Relaxed structures from a DFT study of interstitial H near the interface of amorphous Al2O3 on amorphous SiO2

They can include metastable forms and reference structures, such as a clean host or a free molecule. Learned potentials proposed many of the starting structures, and made any amorphous part.

A periodic cell (Al104HO296Si70, charge +1), relaxed in HSE06:
471
Lattice="11 11 0 -11 11 0 0 0 24.3453" pbc="T T T"
Al 2.427 8.361 0.081
Al -5.66 12.003 0.141
Al 5.358 12.004 0.138
Al 2.375 19.418 0.057
Al 2.492 2.915 0.161
O 2.875 6.35 0.205
Al 2.495 13.905 0.153
O 2.868 17.333 0.216
Si -3.91 7.397 0.282
Si 7.133 7.403 0.264
O 1.043 1.954 0.385
Si -2.14 5.125 0.427
O -6.818 8.708 0.364
O 4.211 8.693 0.387
O 1.043 12.927 0.363
Si -2.111 16.131 0.42
O -6.934 13.166 0.525
O 4.067 13.151 0.514
O 2.382 10.249 0.605
O -8.622 10.292 0.61
Al -5.006 15.818 0.598
Al 5.962 15.804 0.611
Al -10.126 11.213 0.774
Al 0.899 11.197 0.775
Al -0.495 2.794 0.86
Al -0.489 13.78 0.869
O -3.362 15.338 1.149
O -3.383 4.347 1.165
O -4.972 6.53 1.199
O 6.065 6.538 1.187
O -1.542 12.48 1.186
O 9.438 12.522 1.2
Al -1.148 18.743 1.238
Al -1.209 7.764 1.273
O -2.954 8.286 1.29
O 8.095 8.292 1.262
O -1.416 6.025 1.607
Al -7.173 10.007 1.628
Al 3.848 10.003 1.629
O -1.444 17.014 1.638
O 1.843 7.96 1.704
O -5.87 11.192 1.74
O 5.135 11.198 1.745
O 1.863 18.996 1.705
O 2.632 3.723 1.776
O 2.62 14.67 1.781
Al 2.371 17.314 1.949
Al 2.387 6.283 1.958
O -5.571 15.106 2.084
O 5.414 15.086 2.098
Al 4.152 13.925 2.199
Al -6.841 13.957 2.2
O -0.085 3.544 2.398
O -0.093 14.519 2.41
O 0.626 10.842 2.507
O -10.383 10.852 2.518
O -0.494 8.53 2.611
Al -2.496 12.25 2.578
Al 8.503 12.258 2.588
O -0.483 19.512 2.607
Al 7.409 9.087 2.843
O -3.52 10.829 2.787
O 7.487 10.83 2.791
Al -5.592 6.764 2.945
Al 5.435 6.77 2.931
O 5.799 8.457 2.949
Al -3.628 9.091 2.87
Al 1.26 9.165 2.89
O 1.173 16.515 2.94
Al 1.251 20.18 2.892
Al -3.889 4.1 3.022
Al -0.687 5.138 2.996
O 1.18 5.525 2.969
O -5.23 8.452 2.97
Al -3.876 15.104 3.008
Al -0.689 16.128 2.998
O -3.917 13.263 3.089
O 7.08 13.263 3.113
Al 1.506 3.68 3.214
O 3.688 6.424 3.193
O -7.938 9.867 3.194
O 3.066 9.851 3.188
Al 1.504 14.672 3.212
O 3.666 17.422 3.201
Al -5.084 11.864 3.268
Al 5.922 11.856 3.277
O -6.588 12.99 3.639
O 4.405 12.973 3.646
O -2.253 4.39 3.676
O -2.248 15.373 3.689
Al 0.321 0.865 3.932
O 1.651 1.993 3.899
O -4.649 5.601 3.936
Al 0.319 11.857 3.928
O 1.648 12.982 3.902
O -4.636 16.604 3.931
O -1.398 12.346 3.968
O 9.603 12.352 3.976
O -2.627 8.386 4.1
O -2.615 19.382 4.094
O -0.854 6.268 4.314
O -0.842 17.255 4.322
Al -0.809 18.982 4.342
O 2.767 4.061 4.436
Al -0.815 7.993 4.351
O 2.752 15.057 4.443
O 0.974 8.531 4.524
O 0.974 19.535 4.527
Al -7.142 10.276 4.701
Al 3.858 10.274 4.7
O -5.458 10.829 4.683
O 5.542 10.821 4.688
Al 3.033 5.744 4.797
Al 3.023 16.74 4.802
Al -7.848 13.331 5
Al 3.146 13.326 5.002
Al -1.877 5.186 5.344
Al -1.588 2.373 5.413
O -0.135 3.336 5.396
Al -1.588 13.376 5.404
O -0.134 14.335 5.395
Al -1.872 16.183 5.351
O -10.753 10.886 5.458
O 0.243 10.877 5.452
O -7.445 8.795 5.631
O 3.557 8.792 5.629
O -8.014 11.529 5.604
O 2.981 11.52 5.604
O 4.412 5.7 5.826
Al -4.784 5.932 5.771
Al -3.116 8.208 5.818
Al 7.891 8.208 5.809
O 4.405 16.694 5.827
Al -4.777 16.934 5.766
O -2.631 3.643 6.05
O -3.008 6.382 6.006
Al 1.872 8.315 5.983
O -3.002 17.382 6.007
Al 1.869 19.317 5.985
O 1.998 6.577 6.133
O -3.031 10.035 6.112
O 7.976 10.035 6.109
O -2.626 14.641 6.058
O 1.995 17.578 6.139
O -4.9 7.721 6.172
O 6.105 7.723 6.162
O -1.17 8.34 6.184
Al -4.5 11.026 6.231
Al 6.505 11.022 6.231
O -1.166 19.336 6.184
Al -1.314 10.429 6.439
Al 9.692 10.427 6.442
Al -9.411 11.143 6.595
Al 1.584 11.137 6.593
O -4.435 12.664 6.599
O 6.568 12.661 6.597
O -0.708 5.481 6.719
O -1.496 12.235 6.726
O 9.504 12.234 6.735
O 3.526 13.948 6.691
O -7.474 13.956 6.69
O -0.707 16.477 6.728
Al -6.274 8.515 6.905
Al 4.732 8.514 6.902
Al -0.021 3.93 7.018
Al -0.02 14.926 7.018
O -4.899 15.584 7.017
O 6.097 15.581 7.019
Al -3.886 14.162 7.155
Al 7.112 14.16 7.152
Al 4.343 4.54 7.273
O -5.407 9.991 7.262
O 5.601 9.988 7.264
Al 4.338 15.536 7.274
O -9.313 9.509 7.358
O 1.684 9.504 7.356
Al -1.186 6.902 7.622
Al -1.186 17.905 7.621
O 1.267 1.454 7.7
O 1.547 4.227 7.676
O 1.263 12.45 7.697
O 1.549 15.224 7.675
Al 1.845 5.935 7.861
Al 1.841 16.933 7.868
Al 2.515 2.805 8.248
O -0.892 10.484 8.178
O 10.114 10.483 8.181
Al 2.513 13.8 8.247
Al -0.491 1.314 8.33
O 3.551 5.868 8.332
Al -0.494 12.312 8.327
O 3.551 16.865 8.333
O -0.875 3.111 8.364
O -0.874 14.107 8.364
O 0.462 6.958 8.457
O -2.247 8.118 8.506
O -7.007 8.748 8.531
O 3.994 8.747 8.526
O 0.46 17.962 8.46
O -2.245 19.119 8.511
O -2.285 5.699 8.747
O -2.285 16.7 8.751
Al -8.572 9.385 9.022
Al 2.43 9.383 9.019
Al -5.3 9.605 9.005
Al 5.705 9.605 9.006
O -3.637 14.298 8.953
O 7.361 14.297 8.951
O -6.742 14.614 8.975
O 4.255 14.61 8.976
Al -2.078 9.71 9.218
Al 8.928 9.711 9.223
Al -2.022 4.049 9.335
O -3.69 10.385 9.323
O 7.315 10.386 9.328
Al -2.018 15.05 9.335
Al -3.258 6.999 9.406
Al -3.257 18.001 9.408
O -4.782 7.912 9.616
O 6.218 7.914 9.617
O -5.952 11.113 9.719
O 5.051 11.113 9.719
Al 5.834 14.646 9.833
Al -5.163 14.65 9.833
O 1.934 2.723 9.938
O 1.927 13.719 9.935
O -8.579 10.859 9.972
O 2.422 10.858 9.967
Al 3.726 5.33 10.121
Al 3.722 16.326 10.123
O 1.755 16.449 10.145
O -0.172 1.036 10.169
O 1.759 5.448 10.152
Al 0.681 6.873 10.237
O -0.172 12.03 10.166
Al 0.678 17.876 10.239
O 1.895 8.204 10.303
O 1.895 19.204 10.302
O -5.38 16.29 10.388
O 5.618 16.286 10.389
Al -4.341 11.641 10.514
Al 6.662 11.64 10.519
O -1.482 9.866 10.822
O 9.523 9.87 10.826
Al -9.427 12.238 10.814
Al 1.571 12.234 10.811
O -1.242 4.155 10.886
O -2.714 12.217 10.908
O 8.287 12.219 10.918
O -1.223 15.155 10.881
O -3.22 6.742 11.135
O 4.004 6.86 11.116
Al -6.983 10.828 11.112
Al 4.017 10.828 11.108
O -5.083 13.408 11.104
O 5.918 13.409 11.107
O -3.221 17.747 11.137
O 4.003 17.858 11.114
Al -5.143 6.964 11.212
Al 5.859 6.968 11.215
O -0.681 7.25 11.174
Si -1.356 11.411 11.189
Si 9.648 11.415 11.194
O -0.683 18.253 11.178
Al 1.529 3.956 11.27
Al 1.516 14.954 11.261
Si 2.936 7.976 11.612
Si 2.936 18.974 11.61
O 3.328 4.154 11.678
O 3.316 15.15 11.677
O -7.306 9.313 11.861
O 3.692 9.315 11.861
O -5.2 10.924 11.942
O 5.796 10.925 11.945
Si -1.944 7.071 12.137
O -7.928 11.967 12.079
O 3.067 11.964 12.074
Si -1.946 18.074 12.142
O 0.94 2.37 12.185
O 0.934 13.364 12.184
O -3.407 14.979 12.227
O -3.419 3.986 12.253
Si -1.838 4.288 12.383
Si -1.828 15.29 12.377
O 0.915 4.962 12.59
Si -4.563 13.963 12.596
Si 6.426 13.962 12.604
O 0.903 15.961 12.579
O -0.822 11.619 12.699
O 10.187 11.623 12.701
O 2.005 7.379 12.768
O -4.984 7.769 12.77
O 6.014 7.768 12.775
O 2.003 18.374 12.761
O -1.738 5.75 13.04
O -1.742 16.749 13.038
O -2.415 8.245 13.137
O -2.419 19.245 13.143
Si -0.22 2.009 13.3
Si 3.712 4.03 13.273
Si -0.226 13.004 13.296
O -5.684 14.871 13.327
O 5.297 14.864 13.331
Si 3.694 15.022 13.273
O -1.27 3.197 13.397
O -1.271 14.197 13.396
Si -4.906 11.249 13.498
Si 6.085 11.246 13.503
O -4.143 12.693 13.508
O 6.843 12.692 13.517
Si 1.639 16.983 13.549
Si 1.653 5.985 13.556
Si -7.753 12.108 13.708
Si 3.235 12.099 13.703
Si -3.915 8.416 13.774
Si 7.081 8.414 13.782
O 3.078 5.311 14.038
O -7.877 13.694 13.997
O 3.106 13.683 13.997
O 3.058 16.302 14.038
O -4.1 10.017 14.107
O 6.893 10.016 14.111
O -6.34 11.503 14.192
O 4.645 11.494 14.192
O -8.853 11.225 14.476
O 2.129 11.208 14.462
O 0.675 17.421 14.747
O 0.15 1.746 14.839
O 0.7 6.416 14.769
O 0.137 12.732 14.839
O -3.972 7.723 15.236
O 7.02 7.726 15.244
Si -9.934 11.663 15.595
Si 1.057 11.65 15.586
Si -0.003 6.542 16.192
O 0.253 10.402 16.181
Si -0.013 17.555 16.178
O 0.268 21.404 16.162
O -1.184 5.457 16.435
O -0.636 8.016 16.436
O -1.187 16.464 16.43
O -0.651 19.026 16.413
Si -4.131 7.856 16.823
Si 6.866 7.858 16.834
O -9.186 12.383 16.808
O 1.821 12.355 16.796
Si -0.3 20.36 17.25
O 1.14 6.32 17.301
O -5.588 7.321 17.26
O 5.396 7.331 17.259
O -3.886 9.436 17.259
Si -0.299 9.353 17.267
O 7.107 9.431 17.277
O 1.151 17.335 17.265
O -3.189 6.754 17.543
O -3.214 17.732 17.543
O -2.823 12.194 17.578
O 8.162 12.203 17.589
O 1.748 14.806 17.628
O 1.699 3.793 17.734
Si -2.172 5.525 17.721
Si -2.154 16.543 17.733
O -2.829 4.029 17.903
O -7.767 8.369 17.943
O -2.79 15.029 17.932
O 3.219 8.378 17.959
O 9.455 9.997 18.036
Si -3.027 10.6 18.035
Si 7.974 10.601 18.048
Si 1.866 2.254 18.136
O -1.549 9.969 18.078
Si 1.894 13.285 18.081
Si 1.871 16.292 18.233
Si 1.866 5.292 18.28
O 3.42 5.739 18.3
Si -6.768 7.147 18.311
Si 4.227 7.155 18.314
O 3.426 16.734 18.278
O 0.722 19.988 18.43
O 0.709 8.996 18.473
Si -2.979 13.535 18.553
Si 8.012 13.541 18.559
O -7.697 13.024 18.847
O 3.318 13.033 18.806
O -1.288 6.038 18.995
Si -8.794 9.012 19
Si 2.207 9.031 19.02
O -1.255 17.098 18.97
O 0.755 1.734 19.217
O 0.763 12.832 19.182
O -4.463 13.286 19.192
O 6.539 13.3 19.221
O -8.403 10.534 19.268
O 2.574 10.559 19.291
O -3.705 10.764 19.514
O 7.283 10.773 19.516
O 1.124 5.332 19.739
O 1.11 16.264 19.675
O -1.927 2.502 19.809
O -1.944 13.442 19.824
O -6.272 7.274 19.866
O 4.723 7.293 19.869
Si -7.673 11.803 19.909
Si 3.336 11.835 19.891
Si -4.666 11.947 20.099
Si 6.34 11.953 20.12
O -6.166 11.404 20.176
O 4.829 11.419 20.18
Si -0.347 5.749 20.268
Si -0.325 16.776 20.253
O 2.342 8.152 20.38
O 2.346 19.126 20.351
Si 0.811 1.396 20.816
Si 0.831 12.501 20.769
O -1.268 15.731 21.038
O -1.216 4.719 21.132
Si -7.335 7.523 21.073
Si 3.671 7.529 21.08
H -1.197 8.989 21.059
Si -1.416 3.142 21.216
O 0.031 11.156 21.228
O -8.598 12.251 21.187
O 2.405 12.327 21.157
Si -1.451 14.174 21.194
O 0.003 0.097 21.295
O -0.147 6.956 21.33
O -0.01 17.854 21.378
O 0.062 2.594 21.591
O -4.363 12.295 21.617
O 6.628 12.299 21.639
O 0.025 13.615 21.603
O 3.359 6.198 21.929
O 3.369 17.199 21.937
O -1.037 9.096 22.007
O -6.692 8.627 22.061
O 4.287 8.617 22.097
O -1.082 19.984 22.137
O -2.473 2.852 22.394
O -2.51 13.911 22.382
Si 10.123 10.52 22.544
Si -0.819 10.716 22.524
Si 0.036 7.851 22.635
Si 0.006 18.877 22.616
O -2.262 11.341 22.705
O 8.704 11.259 22.72
Si 7.709 12.516 22.798
Si -3.32 12.578 22.785
O 1.516 19.355 22.934
O 1.519 8.296 22.96
O 2.483 4.078 23.268
Si 3.431 5.364 23.311
O 2.479 15.065 23.262
Si 3.415 16.364 23.318
Si -5.953 9.149 23.362
Si 5.068 9.143 23.375
O -5.862 10.719 23.379
O 5.122 10.711 23.392
O -4.537 8.361 23.532
O 6.477 8.358 23.523
O -6.043 15.913 23.611
O 4.943 15.902 23.616
O -3.028 6.219 23.907
O -0.098 10.498 23.901
O -3.005 17.212 23.891
O -0.684 7.547 24.008
O -0.156 21.523 23.968
O -4.144 12.752 24.147
O -0.521 18.358 24.052
O -1.039 4.145 24.224
O 6.873 12.739 24.157
O -1.025 15.125 24.231

A periodic cell (Al104HO296Si70, net moment 1 μB), relaxed in HSE06:
471
Lattice="11 11 0 -11 11 0 0 0 24.3453" pbc="T T T"
Al 2.374 8.415 0.055
Al -5.647 12.004 0.128
Al 5.356 12.004 0.128
Al 2.368 19.418 0.055
Al 2.496 2.908 0.152
O 2.875 6.338 0.215
Al 2.497 13.907 0.153
O 2.87 17.339 0.216
Si -3.886 7.419 0.27
Si 7.117 7.417 0.266
O 1.038 1.956 0.377
Si -2.12 5.153 0.425
O -6.831 8.717 0.362
O 4.176 8.716 0.36
O 1.04 12.953 0.377
Si -2.117 16.151 0.424
O -6.926 13.163 0.513
O 4.076 13.162 0.513
O -8.646 10.295 0.609
O 2.361 10.293 0.608
Al -5.014 15.825 0.599
Al 5.983 15.826 0.6
Al -10.149 11.22 0.768
Al 0.858 11.217 0.769
Al -0.492 2.806 0.859
Al -0.491 13.804 0.86
O -3.368 4.355 1.153
O -4.947 6.548 1.194
O 6.055 6.547 1.191
Al -1.159 7.758 1.238
O -1.548 12.521 1.203
O 9.455 12.52 1.204
O -3.366 15.353 1.152
Al -1.159 18.757 1.238
O -2.916 8.305 1.266
O 8.084 8.304 1.264
O -1.456 6.034 1.649
Al -7.186 10.028 1.61
Al 3.82 10.024 1.611
O -1.454 17.032 1.648
O 1.863 7.997 1.704
O -5.87 11.197 1.736
O 5.132 11.196 1.736
O 1.858 18.998 1.705
O 2.632 3.692 1.777
O 2.632 14.688 1.779
Al 2.383 6.318 1.946
Al 2.381 17.321 1.947
O -5.572 15.107 2.086
O 5.427 15.107 2.087
Al -6.835 13.945 2.188
Al 4.166 13.943 2.188
O -0.086 3.544 2.408
O -0.085 14.542 2.408
O -10.391 10.862 2.518
O 0.613 10.86 2.518
O -0.484 8.522 2.605
Al -2.498 12.263 2.582
Al 8.503 12.263 2.582
O -0.487 19.524 2.606
Al -3.594 9.094 2.846
Al 7.405 9.093 2.844
O -3.516 10.836 2.789
O 7.486 10.836 2.789
Al -5.572 6.775 2.934
Al 5.429 6.774 2.931
Al 1.253 9.188 2.883
Al 1.25 20.191 2.883
Al -3.878 4.109 3.006
Al -0.687 5.143 2.997
O 1.185 5.532 2.951
O -5.197 8.457 2.972
O 5.802 8.457 2.967
Al -3.877 15.109 3.006
Al -0.686 16.141 2.997
O 1.186 16.531 2.953
O -3.921 13.269 3.1
O 7.079 13.269 3.099
Al 1.513 3.686 3.202
O 3.683 6.434 3.194
O -7.938 9.877 3.184
O 3.065 9.874 3.185
Al 1.513 14.684 3.204
O 3.682 17.436 3.195
Al -5.081 11.862 3.262
Al 5.92 11.861 3.263
O -6.592 12.988 3.636
O 4.408 12.986 3.637
O -2.25 4.384 3.691
O -2.249 15.383 3.691
Al 0.314 0.876 3.931
O 1.646 1.999 3.905
O -4.641 5.607 3.935
Al 0.315 11.874 3.93
O 1.647 12.998 3.907
O -4.64 16.607 3.933
O -1.406 12.354 3.98
O 9.593 12.355 3.981
O -2.611 8.393 4.096
O 8.387 8.392 4.096
O -0.839 6.264 4.328
Al -0.807 7.991 4.339
O -0.84 17.264 4.327
Al -0.808 18.991 4.339
O 2.76 4.068 4.439
O 2.761 15.067 4.44
O 0.975 8.548 4.522
O 0.973 19.548 4.522
Al -7.142 10.287 4.69
Al 3.859 10.287 4.691
O -5.459 10.837 4.685
O 5.543 10.835 4.685
Al 3.031 5.752 4.787
Al 3.03 16.751 4.788
Al -7.852 13.338 4.995
Al 3.149 13.337 4.995
Al -1.873 5.188 5.349
Al -1.873 16.188 5.349
Al -1.594 2.377 5.416
O -0.137 3.33 5.409
Al -1.593 13.378 5.414
O -0.137 14.332 5.407
O -10.758 10.893 5.459
O 0.243 10.892 5.459
O -7.442 8.805 5.623
O 3.559 8.805 5.624
O -8.016 11.533 5.604
O 2.985 11.532 5.604
O 4.406 5.707 5.826
Al -4.781 5.938 5.765
Al -3.111 8.213 5.806
Al 7.889 8.213 5.806
O 4.405 16.707 5.827
Al -4.781 16.938 5.764
O -3.003 6.387 6.008
Al 1.873 8.327 5.975
O -3.003 17.387 6.008
Al 1.872 19.327 5.975
O -2.629 3.648 6.065
O 1.997 6.588 6.129
O -3.027 10.039 6.111
O 7.973 10.039 6.111
O -2.628 14.648 6.065
O 1.997 17.588 6.129
O -4.895 7.728 6.166
O 6.105 7.728 6.166
O -1.166 8.341 6.186
Al -4.497 11.03 6.227
Al 6.503 11.03 6.228
O -1.167 19.341 6.186
Al -1.311 10.432 6.44
Al 9.689 10.432 6.441
Al -9.413 11.148 6.591
Al 1.588 11.148 6.591
O -4.435 12.666 6.607
O 6.564 12.667 6.606
O -0.707 5.482 6.729
O -1.502 12.238 6.738
O 9.497 12.237 6.74
O -7.476 13.96 6.69
O 3.524 13.959 6.691
O -0.707 16.482 6.729
Al -6.27 8.524 6.894
Al 4.731 8.524 6.896
Al -0.025 3.929 7.025
Al -0.024 14.93 7.024
O -4.904 15.59 7.018
O 6.096 15.59 7.019
Al -3.891 14.167 7.156
Al 7.108 14.167 7.156
Al 4.337 4.546 7.27
O -5.401 9.996 7.262
O 5.6 9.995 7.263
Al 4.337 15.546 7.271
O -9.312 9.513 7.354
O 1.688 9.512 7.354
Al -1.186 6.912 7.617
Al -1.186 17.912 7.617
O 1.265 1.456 7.702
O 1.544 4.232 7.68
O 1.265 12.456 7.701
O 1.544 15.232 7.679
Al 1.84 5.942 7.85
Al 1.84 16.942 7.85
Al 2.513 2.809 8.246
O -0.887 10.485 8.18
O 10.114 10.484 8.181
Al 2.512 13.808 8.246
Al -0.494 1.315 8.33
O 3.544 5.87 8.332
Al -0.493 12.315 8.329
O 3.543 16.87 8.333
O -0.875 3.111 8.373
O -0.875 14.111 8.372
O 0.462 6.963 8.459
O -2.244 8.121 8.513
O -7.005 8.749 8.523
O 3.995 8.749 8.524
O 0.461 17.963 8.459
O -2.243 19.121 8.514
O -2.287 5.702 8.751
O -2.286 16.702 8.751
Al -8.57 9.384 9.017
Al 2.43 9.384 9.017
Al -5.296 9.605 9.002
Al 5.705 9.606 9.003
O -3.641 14.303 8.955
O 7.358 14.303 8.956
O -6.745 14.618 8.976
O 4.254 14.618 8.977
Al -2.073 9.713 9.221
Al 8.927 9.713 9.222
Al -2.023 4.053 9.337
O -3.687 10.386 9.326
O 7.314 10.386 9.328
Al -2.022 15.053 9.336
Al -3.257 7.002 9.41
Al -3.256 18.002 9.41
O -4.782 7.915 9.621
O 6.219 7.915 9.621
O -5.95 11.111 9.72
O 5.05 11.112 9.72
Al -5.168 14.651 9.836
Al 5.831 14.651 9.836
O 1.932 2.723 9.937
O 1.932 13.722 9.937
O -8.578 10.857 9.969
O 2.422 10.857 9.969
Al 3.72 5.331 10.121
Al 3.719 16.331 10.121
O -0.171 1.033 10.169
O 1.757 5.449 10.16
Al 0.679 6.875 10.238
O -0.171 12.033 10.168
O 1.756 16.449 10.159
Al 0.679 17.875 10.238
O 1.895 8.206 10.302
O 1.895 19.205 10.302
O -5.383 16.29 10.391
O 5.617 16.29 10.392
Al -4.339 11.639 10.517
Al 6.661 11.64 10.518
O -1.479 9.869 10.826
O 9.522 9.869 10.827
Al -9.425 12.236 10.811
Al 1.575 12.236 10.811
O -1.237 4.156 10.886
O -2.713 12.218 10.913
O 8.287 12.218 10.915
O -1.235 15.156 10.886
O -3.221 6.745 11.139
O 4.003 6.862 11.114
Al -6.983 10.825 11.111
Al 4.018 10.825 11.11
O -5.083 13.407 11.106
O 5.917 13.407 11.107
O -3.221 17.745 11.139
O 4.003 17.862 11.115
Al -5.143 6.967 11.217
Al 5.858 6.967 11.217
O -0.682 7.251 11.18
Si -1.353 11.414 11.193
Si 9.648 11.414 11.194
O -0.682 18.251 11.18
Al 1.526 3.954 11.269
Al 1.524 14.954 11.269
Si 2.933 7.974 11.612
Si 2.932 18.974 11.613
O 3.325 4.151 11.679
O 3.324 15.15 11.679
O -7.312 9.314 11.866
O 3.689 9.314 11.865
O -5.201 10.921 11.944
O 5.799 10.921 11.944
Si -1.945 7.071 12.144
O -7.925 11.97 12.07
O 3.074 11.969 12.071
Si -1.945 18.071 12.144
O 0.939 2.365 12.184
O -3.414 3.98 12.246
O 0.938 13.364 12.184
O -3.413 14.979 12.243
Si -1.833 4.287 12.384
Si -1.832 15.287 12.383
O 0.911 4.953 12.592
Si -4.568 13.959 12.602
Si 6.431 13.959 12.603
O 0.909 15.953 12.591
O -0.817 11.62 12.702
O 10.184 11.621 12.703
O 2.001 7.371 12.763
O -4.986 7.763 12.779
O 6.015 7.763 12.779
O 1.999 18.37 12.763
O -1.74 5.748 13.042
O -1.74 16.748 13.041
O -2.42 8.241 13.146
O -2.42 19.242 13.145
Si -0.218 2.006 13.302
Si 3.705 4.024 13.275
Si -0.219 13.005 13.302
O -5.692 14.863 13.331
O 5.306 14.863 13.332
Si 3.703 15.024 13.275
O -1.269 3.194 13.397
O -1.269 14.194 13.397
Si -4.912 11.243 13.502
Si 6.088 11.242 13.503
O -4.149 12.687 13.512
O 6.849 12.687 13.514
Si 1.646 5.98 13.558
Si 1.644 16.98 13.558
Si -7.761 12.102 13.702
Si 3.238 12.101 13.702
Si -3.92 8.408 13.79
Si 7.081 8.408 13.79
O 3.074 5.307 14.037
O -7.886 13.687 13.995
O 3.113 13.686 13.996
O 3.071 16.306 14.038
O -4.107 10.012 14.112
O 6.893 10.012 14.112
O -6.349 11.498 14.189
O 4.65 11.497 14.189
O -8.867 11.21 14.45
O 2.132 11.209 14.45
O 0.153 1.74 14.84
O 0.69 6.41 14.762
O 0.151 12.738 14.84
O 0.686 17.409 14.761
O -3.981 7.721 15.251
O 7.022 7.721 15.25
Si -9.938 11.642 15.585
Si 1.061 11.64 15.585
O 0.249 10.385 16.141
O 0.249 21.387 16.14
Si -0.005 6.53 16.194
Si -0.009 17.531 16.193
O -1.186 5.445 16.433
O -0.639 8.003 16.423
O -1.191 16.447 16.435
O -0.642 19.004 16.42
Si -4.137 7.838 16.845
Si 6.863 7.839 16.844
O -9.167 12.335 16.796
O 1.83 12.334 16.796
Si -0.303 9.348 17.246
Si -0.305 20.349 17.244
O 1.151 6.292 17.284
O -5.597 7.285 17.263
O 5.402 7.286 17.258
O -3.906 9.414 17.289
O 7.093 9.415 17.288
O 1.146 17.293 17.283
O -3.196 6.726 17.545
O -3.199 17.728 17.549
O -2.844 12.187 17.58
O 8.155 12.187 17.578
O 1.706 3.756 17.679
Si -2.152 5.521 17.74
O 1.7 14.755 17.677
Si -2.155 16.523 17.742
O -2.798 4.015 17.926
O -7.79 8.318 17.929
O 3.213 8.321 17.93
O -2.801 15.016 17.929
O -1.553 9.979 18.027
O 9.445 9.98 18.025
Si 7.964 10.589 18.05
Si 1.873 2.228 18.114
Si -3.035 10.588 18.051
Si 1.87 13.228 18.114
Si 1.862 5.248 18.261
O 3.42 5.689 18.285
Si -6.782 7.105 18.308
Si 4.22 7.108 18.308
Si 1.858 16.248 18.259
O 3.417 16.686 18.284
O 0.725 8.999 18.427
O 0.723 20 18.425
Si -2.985 13.522 18.562
Si 8.016 13.522 18.56
O -7.695 13.009 18.836
O 3.303 13.011 18.834
O -1.251 6.059 18.982
Si -8.791 8.997 18.989
Si 2.211 8.998 18.991
O -1.257 17.062 18.985
O 0.757 1.706 19.189
O -8.365 10.511 19.239
O 2.634 10.513 19.242
O 0.755 12.706 19.19
O -4.468 13.29 19.206
O 6.533 13.292 19.203
O -3.715 10.769 19.521
O 7.284 10.77 19.52
O 1.112 5.248 19.706
O 1.108 16.248 19.704
O -1.938 2.433 19.819
O -1.939 13.433 19.82
O -6.292 7.252 19.861
O 4.715 7.256 19.86
Si -7.666 11.788 19.9
Si 3.334 11.791 19.9
Si -4.66 11.952 20.122
Si 6.34 11.955 20.119
O -6.162 11.41 20.2
O 4.837 11.413 20.198
Si -0.334 5.738 20.277
Si -0.337 16.739 20.278
O 2.34 8.124 20.35
O 2.336 19.126 20.351
H -3.406 7.548 20.714
Si 0.806 1.394 20.794
Si 0.807 12.397 20.796
O -1.279 4.696 21.063
Si -7.344 7.519 21.072
Si 3.661 7.519 21.07
O -1.282 15.697 21.063
Si -1.415 3.126 21.2
O -8.609 12.222 21.168
O 2.392 12.228 21.169
Si -1.417 14.126 21.201
O -0.026 0.113 21.289
O -0.022 11.116 21.293
O -0.023 6.827 21.395
O -0.024 17.827 21.395
O 0.084 2.615 21.554
O -4.361 12.324 21.633
O 6.637 12.329 21.631
O 0.083 13.618 21.555
O 3.365 6.199 21.936
O 3.357 17.198 21.938
O -6.698 8.621 22.058
O 4.305 8.624 22.057
O -1.07 8.978 22.117
O -1.075 19.976 22.117
O -2.425 2.815 22.415
O -2.427 13.815 22.416
Si -0.888 10.513 22.538
Si 10.109 10.512 22.534
Si 0.004 7.868 22.615
Si 0.002 18.869 22.614
O -2.324 11.215 22.727
O 8.673 11.216 22.723
Si -3.284 12.501 22.802
Si 7.715 12.502 22.799
O 1.514 8.344 22.933
O 1.511 19.347 22.932
O 2.489 4.069 23.263
Si 3.423 5.367 23.317
O 2.487 15.068 23.265
Si 3.418 16.368 23.319
Si -5.96 9.153 23.357
Si 5.045 9.152 23.355
O -5.896 10.724 23.373
O 5.112 10.723 23.374
O -4.546 8.378 23.54
O 6.458 8.373 23.532
O -6.046 15.915 23.613
O 4.95 15.918 23.616
O -3.017 6.233 23.898
O -3.013 17.23 23.896
O -0.166 10.517 23.963
O -0.169 21.519 23.959
O -0.532 7.37 24.056
O -0.531 18.371 24.057
O -1.024 4.161 24.235
O -4.121 12.724 24.16
O 6.88 12.727 24.159
O -1.021 15.159 24.234
